Relaxed surfaces of HfMoGa6 (Cmmm)

Miller indices refer to the conventional cell with roughly a = 5.4 Å, b = 8.7 Å, c = 5.4 Å. A slab's termination, or an adsorbate's site, needn't be the most stable one. Unless it was free, the lattice is the bulk crystal's, which may come from another functional.

A (110) slab (12 Ga, 2 Hf and 2 Mo atoms), relaxed in RPBE with the first 8 atoms held:
16
Lattice="5.2119 0 0 0 5.4851 0 0 0 21.9865" pbc="T T F"
Ga 1.437 0 9.829
Ga 4.043 1.378 9.829
Mo 1.437 2.743 9.829
Ga 4.043 4.107 9.829
Hf 2.873 0 12.158
Ga 0.267 1.378 12.158
Ga 2.873 2.743 12.158
Ga 0.267 4.107 12.158
Ga 0.107 2.743 6.996
Hf 5.188 0 7.506
Ga 2.563 1.374 7.512
Ga 2.563 4.111 7.512
Mo 4.296 2.743 14.231
Ga 1.723 1.453 14.548
Ga 1.723 4.032 14.548
Ga 4.437 0 14.759

A (110) slab (12 Ga, 2 Hf and 2 Mo atoms), relaxed in RPBE with the first 8 atoms held:
16
Lattice="5.2119 0 0 0 5.4851 0 0 0 21.9865" pbc="T T F"
Ga 0.107 2.743 5.746
Hf 5.188 0 6.256
Ga 2.563 1.374 6.262
Ga 2.563 4.111 6.262
Ga 1.437 0 8.579
Ga 4.043 1.378 8.579
Mo 1.437 2.743 8.579
Ga 4.043 4.107 8.579
Ga 2.704 2.743 10.849
Ga 0.207 1.374 10.945
Ga 0.207 4.111 10.945
Hf 2.831 0 11.053
Mo 4.163 2.743 12.952
Ga 1.622 1.463 13.339
Ga 1.622 4.022 13.339
Ga 4.392 0 13.564

A (110) slab (12 Ga, 2 Hf and 2 Mo atoms), relaxed in RPBE with the first 8 atoms held:
16
Lattice="5.2119 0 0 0 5.4851 0 0 0 21.9865" pbc="T T F"
Ga 4.437 0 5.978
Ga 1.723 1.453 6.189
Ga 1.723 4.032 6.189
Mo 4.296 2.743 6.505
Hf 2.873 0 8.579
Ga 0.267 1.378 8.579
Ga 2.873 2.743 8.579
Ga 0.267 4.107 8.579
Mo 1.517 2.743 10.854
Ga 1.584 0 11.007
Ga 4.156 1.407 10.98
Ga 4.156 4.078 10.98
Hf 0.055 0 13.277
Ga 2.639 1.382 13.279
Ga 2.639 4.103 13.279
Ga 0.212 2.743 13.784

A (110) slab with CO added as an adsorbate (1 C, 12 Ga, 2 Hf, 2 Mo and 1 O atoms), relaxed in RPBE with the first 8 atoms held:
18
Lattice="5.2119 0 0 0 5.4851 0 0 0 21.9865" pbc="T T F"
Ga 0.107 2.743 5.746
Hf 5.188 0 6.256
Ga 2.563 1.374 6.262
Ga 2.563 4.111 6.262
Ga 1.437 0 8.579
Ga 4.043 1.378 8.579
Mo 1.437 2.743 8.579
Ga 4.043 4.107 8.579
Ga 0.217 1.381 10.907
Ga 2.774 2.742 10.855
Ga 0.218 4.108 10.908
Hf 2.83 5.482 11.031
Mo 4.196 2.743 13.134
Ga 1.632 1.452 13.25
Ga 1.631 4.033 13.252
Ga 4.452 0 13.471
C 4.032 2.749 15.13
O 3.947 2.753 16.295

A (110) slab with CO added as an adsorbate (1 C, 12 Ga, 2 Hf, 2 Mo and 1 O atoms), relaxed in RPBE with the first 8 atoms held:
18
Lattice="5.2119 0 0 0 5.4851 0 0 0 21.9865" pbc="T T F"
Ga 4.437 0 5.978
Ga 1.723 1.453 6.189
Ga 1.723 4.032 6.189
Mo 4.296 2.743 6.505
Hf 2.873 0 8.579
Ga 0.267 1.378 8.579
Ga 2.873 2.743 8.579
Ga 0.267 4.107 8.579
Mo 1.509 2.745 10.889
Ga 1.56 0.002 10.983
Ga 4.131 1.411 10.952
Ga 4.132 4.082 10.956
Hf 0.083 0.008 13.309
Ga 2.637 1.384 13.258
Ga 2.637 4.116 13.264
Ga 0.002 2.75 13.772
C 0.474 0.023 15.493
O 0.676 0.032 16.635
